Relaxed crystal structures

LuMoO4 (P2/c), relaxed in r2SCANh:
{"group": "P2/c", "cell": {"a": 5.023, "b": 5.341, "c": 5.215, "beta": 95.61}, "sites": [["Lu", "2e", 0, 0.2405, 0.25], ["Mo", "2f", 0.5, 0.7034, 0.25], ["O", "4g", 0.2453, 0.083, 0.5985], ["O", "4g", 0.26, 0.437, 0.9752]]}

LuMoO4 (P2/c), no spin, relaxed in r2SCANh:
{"group": "P2/c", "cell": {"a": 5.025, "b": 5.389, "c": 5.172, "beta": 97.15}, "sites": [["Lu", "2e", 0, 0.2392, 0.25], ["Mo", "2f", 0.5, 0.6975, 0.25], ["O", "4g", 0.2403, 0.0873, 0.608], ["O", "4g", 0.2697, 0.4323, 0.9933]]}

LuZnGaO4 (R3m), relaxed in r2SCANh:
{"group": "R3m", "cell": {"a": 3.376, "c": 25.291}, "sites": [["Lu", "3a", 0, 0, 0], ["Zn", "3a", 0, 0, 0.2141], ["Ga", "3a", 0, 0, 0.7842], ["O", "3a", 0, 0, 0.1177], ["O", "3a", 0, 0, 0.2916], ["O", "3a", 0, 0, 0.7088], ["O", "3a", 0, 0, 0.8606]]}

Ba3Lu2O6 (I4/mmm), relaxed in r2SCANh:
{"group": "I4/mmm", "cell": {"a": 4.292, "c": 21.425}, "sites": [["Ba", "2a", 0, 0, 0], ["Ba", "4e", 0, 0, 0.1825], ["Lu", "4e", 0, 0, 0.3981], ["O", "4e", 0, 0, 0.302], ["O", "8g", 0, 0.5, 0.0837]]}
